Relaxed surfaces of BaTiO3 (C2221)

Miller indices refer to the conventional cell with roughly a = 5.8 Å, b = 10.0 Å, c = 9.5 Å. A slab's termination, or an adsorbate's site, needn't be the most stable one. Unless it was free, the lattice is the bulk crystal's, which may come from another functional.

A (110) slab (12 Ba, 36 O and 12 Ti atoms), relaxed in r2SCAN with the first 24 atoms held:
60
Lattice="5.7633 0 0 0 9.4875 0 0 0 30.8601" pbc="T T F"
O 2.892 0.026 12.945
Ba 5.725 0 12.86
O 2.871 4.77 12.907
Ba 0.038 4.744 12.992
O 4.143 7.116 13.868
O 1.572 7.19 13.859
Ti 2.811 8.435 14.475
Ba 2.887 2.372 14.598
Ti 2.956 5.796 14.725
O 0.032 2.298 14.754
O 1.432 4.744 15.39
O 4.325 4.718 15.412
O 4.348 9.461 15.448
O 1.478 0 15.47
Ti 5.717 1.053 16.135
O 2.878 7.041 16.106
Ba 0.023 7.116 16.262
Ti 0.099 3.691 16.385
O 1.338 2.446 17.001
O 4.53 2.372 16.992
Ba 2.872 0 17.868
O 0.018 4.77 17.915
O 0.039 0.026 17.953
Ba 2.948 4.744 18
O 0.002 4.493 8.036
Ba 2.883 5.048 8.12
O 1.264 6.989 8.975
O 4.493 6.989 8.973
Ti 0.004 5.55 9.447
O 2.885 2.335 9.644
Ba 5.761 2.313 9.721
Ti 5.754 8.159 9.822
O 1.454 4.706 10.431
O 4.309 4.708 10.429
O 1.391 9.478 10.365
O 4.365 9.479 10.37
Ti 2.868 1.033 10.938
Ba 2.877 7.103 11.307
O 5.758 7.192 11.288
Ti 2.897 3.681 11.385
O 1.608 2.363 11.908
O 4.17 2.375 11.915
O 4.503 7.119 18.945
O 1.302 7.107 18.952
Ti 0.014 8.425 19.475
Ba 0.033 2.36 19.553
O 2.916 2.449 19.572
Ti 0.042 5.777 19.922
O 1.456 9.45 20.429
O 4.365 9.452 20.431
O 1.519 4.735 20.495
O 4.309 4.735 20.49
Ti 2.92 3.415 21.038
Ba 2.913 7.056 21.139
O 0.025 7.079 21.216
Ti 2.906 0.806 21.413
O 1.646 2.245 21.885
O 4.18 2.245 21.887
Ba 0.027 0.304 22.74
O 2.908 9.237 22.824

A (001) slab (16 Ba, 48 O and 16 Ti atoms), relaxed in r2SCAN:
80
Lattice="5.7917 0 0 0 9.9658 0 0 0 34.775" pbc="T T F"
Ba 5.571 3.428 7.802
O 5.687 6.044 7.775
O 3.034 3.08 8.103
O 1.035 1.149 8.319
Ti 2.474 1.736 9.126
Ti 0.002 6.542 9.404
O 1.514 7.41 10.126
O 2.961 0.007 10.153
O 4.376 7.438 10.232
O 4.503 2.399 10.297
O 0.036 4.92 10.276
O 1.576 2.592 10.515
Ba 5.747 9.952 10.47
Ba 2.892 4.919 10.663
Ti 2.856 8.401 11.095
Ti 5.704 3.189 11.371
O 1.634 9.004 12.449
O 4.541 4.05 12.627
O 2.91 6.773 12.638
O 4.183 9.024 12.581
Ba 2.925 1.629 12.666
O 0.049 1.817 12.706
Ba 0.03 6.621 12.711
O 1.341 4.111 12.827
Ti 2.993 8.191 13.82
Ti 0.137 3.393 14.028
Ba 0.052 0.014 14.993
O 2.864 0.022 14.974
O 4.308 2.494 15.022
O 1.427 7.485 14.953
O 4.327 7.479 14.971
O 1.421 2.496 15.111
O 5.736 4.98 15.058
Ba 2.961 4.961 15.166
Ti 2.999 1.592 16.019
Ti 0.114 6.71 16.105
O 4.184 0.921 17.329
O 1.296 5.903 17.325
O 5.782 8.141 17.321
Ba 2.916 8.31 17.34
Ba 5.771 3.327 17.435
O 4.503 5.904 17.446
O 1.6 0.921 17.45
O 2.905 3.159 17.454
Ti 2.782 1.728 18.67
Ti 5.689 6.575 18.756
Ba 5.727 9.944 19.609
O 1.474 7.479 19.664
O 2.951 9.963 19.717
O 1.468 2.503 19.822
O 4.36 2.496 19.804
O 0.032 5.005 19.801
Ba 2.844 4.997 19.782
O 4.38 7.477 19.753
Ti 2.759 8.376 20.747
Ti 5.694 3.208 20.955
O 1.555 9.094 21.948
Ba 2.865 1.638 22.064
O 5.778 1.79 22.137
Ba 5.762 6.612 22.109
O 2.847 6.8 22.069
O 4.146 9.033 22.148
O 4.505 4.041 22.195
O 1.262 4.021 22.326
Ti 2.983 8.171 23.404
Ti 0.04 3.418 23.68
Ba 0.004 9.901 24.112
Ba 2.941 4.97 24.305
O 1.32 7.574 24.26
O 4.311 2.455 24.543
O 4.185 7.381 24.478
O 2.86 9.903 24.499
O 1.381 2.427 24.649
O 5.726 4.99 24.622
Ti 2.894 1.559 25.371
Ti 0.422 6.719 25.649
O 1.861 6.132 26.456
O 5.654 8.063 26.672
O 3 1.061 27
Ba 3.116 8.411 26.973
